Relaxed structures: Fm-3m LaTe(100) on F-43m BP(100)

1 cell of LaTe(100) on 2 of BP(100), with [01-1] along [001]; the film is strained by −1.0% and −1.0% in the plane and +0.5% along its normal. The learned potential PET-MAD placed the film on the substrate, for up to three pairs of terminations. DFT then relaxed up to 6 Å on each side of the interface, with the rest of the substrate held and the rest of the film rigid, and the same atoms of each slab alone.

The interface (20 B, 4 La, 20 P and 4 Te atoms), relaxed in r2SCAN+rVV10:
48
Lattice="3.201 3.201 0 -3.201 3.201 0 0 0 48" pbc="T T F"
B 3.195 3.197 7.178
P -0.001 1.741 7.453
P 0.002 4.653 7.455
B 1.6 1.599 8.649
B -1.598 1.602 8.651
P -1.596 3.201 9.794
P 1.599 3.201 9.793
B 0 0 10.919
B 0.001 3.202 10.919
P 0 1.601 12.05
P 0 4.802 12.05
B -1.601 1.601 13.181
B 1.601 1.601 13.181
P -1.6 3.201 14.313
P 1.6 3.201 14.313
B 0 0 15.445
B 0 3.201 15.445
P 0 1.601 16.577
P 0 4.802 16.577
B -1.601 1.601 17.708
B 1.601 1.601 17.708
P -1.6 3.201 18.84
P 1.6 3.201 18.84
B 0 0 19.972
B 0 3.201 19.972
P 0 1.601 21.104
P 0 4.802 21.104
B -1.601 1.601 22.235
B 1.601 1.601 22.235
P -1.601 3.2 23.367
P 1.601 3.201 23.368
B -0.002 3.202 24.504
B 0.002 6.398 24.5
P 0.002 1.597 25.624
P 0 4.801 25.642
B -1.584 1.595 26.771
B 1.585 1.608 26.78
P -1.618 3.196 27.901
P 1.629 3.208 27.932
B -0.016 3.531 28.899
La 0.083 5.803 30.366
Te 0.074 2.585 31.105
Te 0.054 5.918 34.123
La 0.053 2.727 34.272
Te 0.059 2.691 37.388
La 0.058 5.892 37.565
La 0.056 2.698 40.475
Te 0.057 5.898 40.91

The strained slab of Fm-3m LaTe(100) alone (4 La and 4 Te atoms), relaxed in r2SCAN+rVV10:
8
Lattice="3.201 3.201 0 -3.201 3.201 0 0 0 24" pbc="T T F"
Te 0.06 2.694 6.925
La 0.06 5.895 7.423
La 0.061 2.691 10.278
Te 0.061 5.892 10.515
Te 0.06 2.694 13.539
La 0.059 5.896 13.715
La 0.057 2.701 16.625
Te 0.058 5.901 17.06

The interface (20 B, 4 La, 20 P and 4 Te atoms), relaxed in r2SCAN+rVV10:
48
Lattice="3.201 3.201 0 -3.201 3.201 0 0 0 50.4" pbc="T T F"
P 0.001 4.794 7.409
B -1.128 4.801 8.879
B 1.129 4.803 8.882
P -1.6 3.201 9.858
P 1.602 3.201 9.856
B 0.001 0.044 11.012
B 0.001 3.156 11.013
P 0.001 4.801 12.124
P 0 1.599 12.163
B -1.601 1.601 13.275
B 1.601 1.601 13.275
P -1.6 3.201 14.407
P 1.6 3.201 14.407
B 0 0 15.539
B 0 3.201 15.539
P 0 1.601 16.67
P 0 4.802 16.67
B -1.601 1.601 17.802
B 1.601 1.601 17.802
P -1.6 3.201 18.934
P 1.6 3.201 18.934
B 0 0 20.066
B 0 3.201 20.066
P 0 1.601 21.197
P 0 4.802 21.197
B -1.601 1.601 22.329
B 1.601 1.601 22.329
P -1.6 3.201 23.461
P 1.6 3.201 23.461
B 0.001 0.007 24.592
B -0.001 3.193 24.593
P 0 1.6 25.748
P 0 4.801 25.705
B -1.569 4.803 26.857
B 1.569 4.8 26.857
P -1.601 3.2 28.017
P 1.6 3.201 28.029
B 0.01 0.285 29.043
B -0.011 2.913 29.043
P 0 1.599 30.415
La 1.607 3.195 32.148
Te -1.595 3.195 33.199
La -1.593 3.189 36.341
Te 1.608 3.19 36.305
Te -1.592 3.189 39.518
La 1.608 3.189 39.695
La -1.595 3.196 42.605
Te 1.607 3.195 43.04

The slab of F-43m BP(100) alone (20 B and 20 P atoms), relaxed in r2SCAN+rVV10:
40
Lattice="3.201 3.201 0 -3.201 3.201 0 0 0 38.4" pbc="T T F"
P 0.001 4.794 7.682
B -1.128 4.801 9.152
B 1.129 4.803 9.155
P -1.6 3.201 10.131
P 1.602 3.201 10.13
B 0.001 0.044 11.285
B 0.001 3.156 11.287
P 0 1.599 12.436
P 0.001 4.801 12.398
B -1.601 1.601 13.549
B 1.601 1.601 13.549
P -1.6 3.201 14.68
P 1.6 3.201 14.68
B 0 0 15.812
B 0 3.201 15.812
P 0 1.601 16.944
P 0 4.802 16.944
B -1.601 1.601 18.076
B 1.601 1.601 18.076
P -1.6 3.201 19.207
P 1.6 3.201 19.207
B 0 0 20.339
B 0 3.201 20.339
P 0 1.601 21.471
P 0 4.802 21.471
B -1.601 1.601 22.602
B 1.601 1.601 22.602
P -1.6 3.201 23.734
P 1.6 3.201 23.734
B 0.001 0.008 24.866
B 0.001 3.191 24.867
P -0.009 1.6 26.025
P 0.011 4.801 25.973
B -1.555 4.801 27.096
B 1.556 4.801 27.178
P 1.579 3.135 28.294
P -1.622 3.265 28.294
B -0.033 0.46 29.304
B -0.033 2.741 29.304
P -0.571 1.6 30.663
